Relaxed structures from a DFT study of Y on Zr's site in HfZrO4 (P21)

They can include metastable forms and reference structures, such as a clean host or a free molecule. Learned potentials proposed many of the starting structures, and made any amorphous part.

A periodic cell (Hf16O64YZr15, charge -1), relaxed in HSE06:
96
Lattice="-0.0046 0 10.5321 10.0993 0 5.2652 -0.0023 10.1551 5.266" pbc="T T T"
O 2.191 0.575 1.887
Y 1.2 2.527 2.5
Zr 3.864 0.002 2.803
O 3.003 3.32 3.381
O 0.182 6.362 3.846
O 0.11 1.218 3.93
O 5.231 1.281 3.863
O 0.118 3.855 4.116
O 2.834 0.768 4.537
O 7.896 0.735 4.551
O 2.864 5.819 4.566
Hf 3.888 2.565 5.09
Hf 1.154 0.017 5.433
Hf 6.224 0.007 5.439
Hf 1.172 5.081 5.437
O 2.158 8.29 5.943
O 2.179 3.27 5.962
O 7.224 3.254 5.971
O 9.867 1.225 6.452
O 4.854 1.271 6.479
O 4.861 6.353 6.474
O 4.87 3.819 6.676
O 2.16 0.717 7.183
O 7.207 0.709 7.196
O 2.164 5.786 7.2
O 7.223 5.8 7.197
Zr 1.182 2.55 7.739
Zr 6.231 2.54 7.732
Zr 1.183 7.62 7.732
Zr 6.231 7.623 7.734
Zr 3.856 0.015 8.062
Zr 8.909 0.002 8.069
Zr 3.862 5.087 8.064
Zr 8.925 5.076 8.06
O 2.901 3.251 8.573
O 7.917 3.252 8.604
O 2.883 8.322 8.602
O 7.919 8.341 8.605
O 0.176 1.277 9.124
O 5.219 1.275 9.115
O 0.17 6.349 9.112
O 5.228 6.355 9.113
O 0.206 3.813 9.306
O 5.24 3.821 9.322
O 0.187 8.87 9.322
O 5.233 8.892 9.328
O 2.846 0.746 9.812
O 7.861 0.737 9.824
O 2.856 5.828 9.813
O 7.9 5.828 9.823
Hf 8.911 2.534 10.373
Hf 3.869 2.552 10.358
Hf 3.863 7.616 10.361
Hf 8.917 7.615 10.36
Hf 6.206 0.004 10.704
Hf 1.172 5.078 10.704
Hf 6.227 5.084 10.703
O 2.237 3.344 11.18
O 7.241 3.286 11.249
O 2.183 8.361 11.232
O 7.235 8.354 11.238
O 4.851 1.284 11.744
O 9.903 6.343 11.735
O 4.87 6.362 11.729
O 9.892 1.283 11.77
O 4.893 3.826 11.947
O 4.862 8.893 11.947
O 9.908 8.867 11.949
O 9.924 3.811 11.963
O 7.206 0.719 12.458
O 2.171 5.815 12.459
O 7.222 5.805 12.462
Zr 6.232 2.555 13.011
Zr 1.173 7.635 12.992
Zr 6.225 7.628 12.997
Zr 8.905 0.02 13.34
Zr 3.867 5.082 13.337
Zr 8.919 5.077 13.327
O 7.943 3.251 13.872
O 2.871 8.344 13.869
O 7.917 8.332 13.876
O 5.229 6.363 14.386
O 5.307 3.826 14.592
O 0.169 8.892 14.581
O 5.225 8.897 14.587
O 7.914 5.807 15.097
Hf 8.934 2.549 15.641
Hf 3.862 7.614 15.624
Hf 8.917 7.617 15.628
Hf 6.235 5.081 15.974
Hf 1.164 10.142 15.97
O 7.226 8.347 16.502
O 9.916 6.383 17.01
O 9.843 3.864 17.14
O 4.855 8.886 17.211
O 9.906 8.907 17.206

A periodic cell (Hf16O64YZr15, net moment 1 μB), relaxed in HSE06:
96
Lattice="-0.0046 0 10.5321 10.0993 0 5.2652 -0.0023 10.1551 5.266" pbc="T T T"
O 2.177 0.571 1.891
Y 1.208 2.528 2.497
Zr 3.863 0.001 2.806
O 3.014 3.31 3.374
O 0.186 6.368 3.849
O 0.106 1.216 3.905
O 5.281 1.274 3.912
O 0.126 3.855 4.109
O 2.853 0.776 4.535
O 7.852 0.757 4.563
O 2.869 5.815 4.563
Hf 3.892 2.582 5.092
Hf 1.176 0.011 5.408
Hf 1.175 5.083 5.436
O 2.156 8.294 5.938
O 2.184 3.27 5.962
O 7.236 3.263 5.98
O 9.82 1.22 6.406
O 4.804 1.275 6.521
O 4.868 6.352 6.475
O 4.881 3.819 6.666
O 2.14 0.696 7.192
O 7.197 0.706 7.164
O 2.168 5.789 7.194
O 7.233 5.808 7.193
Zr 1.191 2.543 7.732
Zr 6.232 2.547 7.741
Zr 1.182 7.622 7.725
Zr 6.242 7.62 7.74
Zr 3.835 0.024 8.099
Zr 3.868 5.083 8.051
Zr 8.929 5.088 8.067
O 2.91 3.24 8.568
O 7.92 3.254 8.604
O 2.876 8.33 8.598
O 7.929 8.352 8.606
O 0.134 1.284 9.113
O 5.224 1.276 9.133
O 5.231 6.35 9.108
O 0.173 6.352 9.106
O 0.229 3.833 9.296
O 5.247 3.821 9.316
O 0.181 8.87 9.318
O 5.213 8.88 9.338
O 7.855 0.734 9.837
O 2.836 0.758 9.823
O 2.863 5.822 9.801
O 7.9 5.834 9.82
Hf 8.915 2.538 10.365
Hf 3.877 2.562 10.361
Hf 3.849 7.592 10.352
Hf 8.911 7.614 10.36
Hf 1.187 5.094 10.702
Hf 6.226 5.086 10.697
Hf 6.082 10.124 10.776
O 2.234 3.345 11.175
O 2.185 8.352 11.223
O 7.231 8.379 11.237
O 7.245 3.283 11.259
O 9.907 1.271 11.738
O 9.901 6.339 11.734
O 4.877 6.365 11.729
O 4.864 1.287 11.772
O 4.891 3.833 11.937
O 9.904 8.871 11.948
O 9.925 3.803 11.961
O 4.842 8.89 11.967
O 7.237 0.723 12.544
O 2.185 5.817 12.454
O 7.225 5.806 12.459
Zr 6.228 2.578 13.011
Zr 1.196 7.618 12.993
Zr 6.227 7.617 13.006
Zr 3.876 5.086 13.34
Zr 8.93 5.083 13.312
Zr 8.9 10.145 13.34
O 7.95 3.231 13.892
O 2.875 8.342 13.877
O 7.913 8.328 13.877
O 5.235 6.366 14.39
O 5.315 3.831 14.584
O 0.165 8.9 14.579
O 5.227 8.902 14.605
O 7.926 5.795 15.092
Hf 3.863 7.609 15.635
Hf 8.919 7.604 15.62
Hf 8.977 2.647 15.656
Hf 6.242 5.085 15.976
Hf 1.161 10.138 15.97
Hf 6.198 10.152 15.981
O 7.243 8.363 16.512
O 9.923 6.382 17.011
O 9.859 3.877 17.139
O 4.864 8.888 17.225
O 9.932 8.893 17.189
Zr 8.982 10.133 18.524

A periodic cell (Hf16O64YZr15, charge +1), relaxed in DD-RSH-CAM:
96
Lattice="-0.0046 0 10.5321 10.0993 0 5.2652 -0.0023 10.1551 5.266" pbc="T T T"
Y 1.15 2.611 2.585
O 2.948 3.398 3.442
O 0.17 6.353 3.844
O 0.078 1.195 3.885
O 5.251 1.264 3.908
O 0.102 3.845 4.141
O 2.736 0.811 4.298
O 7.922 0.72 4.562
O 2.824 5.933 4.563
Hf 3.887 2.56 5.098
Hf 1.147 0.011 5.43
Hf 6.253 0.009 5.479
Hf 1.184 5.088 5.452
O 7.227 3.249 6.004
O 2.206 3.315 5.991
O 2.277 8.603 6.093
O 10.014 1.258 6.431
O 4.856 1.252 6.479
O 4.912 6.316 6.45
O 4.873 3.798 6.703
O 2.243 9.79 6.909
O 2.208 0.773 7.102
O 7.251 0.747 7.188
O 7.262 5.81 7.178
O 2.213 5.9 7.164
Zr 1.191 2.555 7.72
Zr 6.267 7.554 7.739
Zr 6.213 2.534 7.766
Zr 1.143 7.626 7.812
Zr 3.851 5.089 8.066
Zr 8.922 5.074 8.082
Zr 4.013 10.027 8.174
O 2.851 3.312 8.607
O 7.885 3.281 8.632
O 7.896 8.348 8.617
O 2.922 8.226 8.673
O 0.11 1.27 9.035
O 5.17 1.255 9.129
O 0.173 6.332 9.104
O 5.221 6.334 9.108
O 0.179 3.789 9.342
O 5.221 3.804 9.342
O 0.195 8.852 9.329
O 5.236 8.882 9.365
O 7.827 0.748 9.814
O 2.745 0.827 9.787
O 2.854 5.783 9.841
O 7.878 5.839 9.819
Hf 8.875 2.511 10.374
Hf 3.847 2.553 10.359
Hf 3.853 7.555 10.404
Hf 8.9 7.59 10.375
Hf 1.017 0.045 10.489
Hf 6.195 0.002 10.716
Hf 1.173 5.038 10.717
Hf 6.227 5.054 10.706
O 2.228 3.296 11.262
O 7.237 3.277 11.285
O 2.223 8.407 11.278
O 7.242 8.367 11.262
O 9.895 1.273 11.728
O 4.907 6.334 11.739
O 9.945 6.358 11.739
O 4.754 1.238 11.797
O 9.898 8.861 11.908
O 4.887 3.809 11.977
O 9.939 3.815 11.992
O 4.878 8.877 11.991
O 2.204 5.844 12.447
O 7.256 5.819 12.448
O 7.17 0.746 12.457
Zr 6.211 2.558 13.029
Zr 1.185 7.612 12.986
Zr 6.256 7.61 12.987
Zr 3.861 5.081 13.343
Zr 8.912 5.059 13.333
Zr 8.899 10.121 13.323
Zr 3.84 10.153 13.325
O 7.899 3.277 13.91
O 7.93 8.341 13.887
O 2.818 8.409 13.973
O 5.225 6.361 14.384
O 0.131 8.862 14.55
O 5.27 3.814 14.614
O 5.244 8.886 14.596
O 7.907 5.818 15.095
Hf 8.907 2.546 15.649
Hf 3.994 7.575 15.596
Hf 8.911 7.595 15.645
Hf 6.263 5.032 15.981
O 7.264 8.384 16.525
O 9.951 6.378 17.001
O 9.838 3.864 17.182
O 4.901 8.824 17.227
O 9.927 8.901 17.204
Zr 8.842 10.143 18.545

A periodic cell (Hf16O64YZr15, charge -1), relaxed in DD-RSH-CAM:
96
Lattice="-0.0046 0 10.5321 10.0993 0 5.2652 -0.0023 10.1551 5.266" pbc="T T T"
O 2.219 0.599 1.866
Y 1.202 2.51 2.504
O 2.978 3.347 3.404
O 5.212 1.274 3.839
O 0.163 6.353 3.822
O 0.09 1.206 3.912
O 0.1 3.847 4.134
O 2.814 0.789 4.52
O 7.878 0.757 4.535
O 2.843 5.841 4.549
Hf 3.882 2.551 5.09
Hf 1.157 0.005 5.43
Hf 1.178 5.066 5.436
O 2.198 3.29 5.981
O 7.242 3.274 5.988
O 2.177 8.309 5.96
O 9.884 1.214 6.431
O 4.874 1.264 6.457
O 4.88 6.345 6.453
O 4.886 3.809 6.699
O 2.183 0.742 7.165
O 7.229 0.733 7.18
O 2.188 5.809 7.183
O 7.246 5.824 7.18
Zr 1.184 2.535 7.742
Zr 6.235 2.526 7.734
Zr 1.186 7.605 7.734
Zr 6.235 7.608 7.736
Zr 3.852 0.001 8.059
Zr 3.859 5.073 8.061
Zr 8.921 5.061 8.056
Zr 3.858 10.143 8.066
O 2.876 3.276 8.59
O 7.892 3.277 8.62
O 2.859 8.347 8.619
O 7.895 8.365 8.622
O 0.158 1.269 9.101
O 5.201 1.267 9.09
O 0.152 6.34 9.089
O 5.21 6.347 9.089
O 0.188 3.804 9.328
O 5.221 3.813 9.344
O 0.169 8.859 9.343
O 5.214 8.884 9.35
O 2.827 0.767 9.792
O 7.839 0.757 9.807
O 2.836 5.847 9.796
O 7.88 5.847 9.806
Hf 3.865 2.537 10.358
Hf 8.905 2.518 10.372
Hf 3.857 7.603 10.362
Hf 8.913 7.601 10.362
Hf 1.175 5.064 10.704
Hf 6.232 5.069 10.702
Hf 6.227 10.149 10.702
O 2.26 3.364 11.2
O 2.202 8.384 11.248
O 7.262 3.306 11.268
O 7.255 8.375 11.255
O 4.873 1.278 11.723
O 9.91 1.275 11.75
O 9.922 6.334 11.713
O 4.89 6.356 11.706
O 4.911 3.818 11.972
O 9.942 3.803 11.985
O 4.88 8.885 11.971
O 9.925 8.859 11.973
O 7.23 0.745 12.442
O 2.196 5.841 12.442
O 7.246 5.829 12.445
Zr 6.237 2.542 13.014
Zr 1.176 7.62 12.994
Zr 6.229 7.614 12.998
Zr 8.902 0.006 13.339
Zr 3.864 5.071 13.335
Zr 8.917 5.063 13.324
Zr 8.904 10.142 13.334
O 7.922 3.276 13.889
O 2.846 8.37 13.885
O 7.893 8.356 13.893
O 5.212 6.356 14.363
O 5.287 3.816 14.614
O 0.15 8.883 14.604
O 5.206 8.89 14.608
O 7.894 5.827 15.079
Hf 8.932 2.536 15.645
Hf 3.858 7.601 15.626
Hf 8.912 7.602 15.629
Hf 6.239 5.065 15.973
Hf 1.171 10.129 15.971
Hf 6.209 10.145 15.969
O 7.246 8.367 16.52
O 9.936 6.377 16.988
O 9.859 3.858 17.161
O 4.874 8.878 17.235
O 9.924 8.9 17.23

A periodic cell (Hf16O64YZr15, net moment 1 μB), relaxed in DD-RSH-CAM:
96
Lattice="-0.0046 0 10.5321 10.0993 0 5.2652 -0.0023 10.1551 5.266" pbc="T T T"
O 2.209 0.595 1.87
Y 1.215 2.512 2.505
O 2.99 3.339 3.399
O 0.168 6.359 3.824
O 0.086 1.203 3.887
O 5.272 1.26 3.896
O 0.109 3.846 4.124
O 2.835 0.797 4.516
O 2.847 5.838 4.543
O 7.839 0.769 4.56
Hf 3.891 2.568 5.093
Hf 1.18 5.068 5.435
O 2.203 3.288 5.979
O 7.259 3.283 5.997
O 2.173 8.314 5.955
O 9.842 1.216 6.39
O 4.814 1.263 6.507
O 4.888 6.343 6.453
O 4.898 3.807 6.688
O 2.16 0.719 7.174
O 7.213 0.727 7.152
O 2.191 5.813 7.175
O 7.258 5.834 7.173
Zr 1.193 2.528 7.736
Zr 6.237 2.528 7.742
Zr 1.183 7.609 7.726
Zr 6.248 7.607 7.744
Zr 3.865 5.068 8.044
Zr 3.827 0.014 8.101
Zr 8.923 5.075 8.064
Zr 3.864 10.142 8.07
O 2.886 3.266 8.584
O 7.897 3.279 8.621
O 2.85 8.356 8.614
O 7.906 8.377 8.62
O 0.112 1.28 9.087
O 5.204 1.269 9.114
O 0.154 6.343 9.08
O 5.213 6.339 9.083
O 0.216 3.829 9.318
O 5.229 3.812 9.336
O 0.162 8.861 9.335
O 5.191 8.869 9.365
O 2.813 0.781 9.803
O 7.834 0.757 9.818
O 2.843 5.839 9.78
O 7.88 5.855 9.801
Hf 3.872 2.549 10.361
Hf 8.908 2.522 10.367
Hf 3.841 7.575 10.351
Hf 8.904 7.606 10.359
Hf 1.195 5.085 10.699
Hf 6.231 5.072 10.695
Hf 1.178 10.151 10.669
Hf 6.079 10.106 10.783
O 2.255 3.367 11.198
O 2.206 8.372 11.239
O 7.265 3.305 11.277
O 7.246 8.397 11.256
O 9.925 1.259 11.717
O 9.917 6.331 11.711
O 4.896 6.359 11.706
O 4.883 1.284 11.753
O 4.909 3.825 11.96
O 9.944 3.793 11.982
O 4.86 8.883 11.993
O 9.919 8.863 11.969
O 2.211 5.845 12.435
O 7.248 5.828 12.443
O 7.257 0.749 12.528
Zr 6.237 2.562 13.015
Zr 1.2 7.605 12.995
Zr 6.232 7.6 13.01
Zr 3.874 5.073 13.337
Zr 8.926 5.067 13.307
Zr 8.891 10.133 13.332
O 7.934 3.251 13.912
O 2.85 8.368 13.894
O 7.889 8.351 13.895
O 5.218 6.357 14.367
O 5.299 3.82 14.602
O 0.144 8.896 14.595
O 5.207 8.895 14.629
O 7.908 5.813 15.074
Hf 3.858 7.595 15.637
Hf 8.916 7.59 15.62
Hf 8.982 2.641 15.663
Hf 6.248 5.067 15.974
Hf 1.164 10.126 15.97
Hf 6.205 10.14 15.985
O 7.267 8.383 16.529
O 9.945 6.377 16.988
O 9.874 3.869 17.154
O 4.883 8.878 17.25
O 9.949 8.886 17.21
Zr 8.974 10.121 18.515
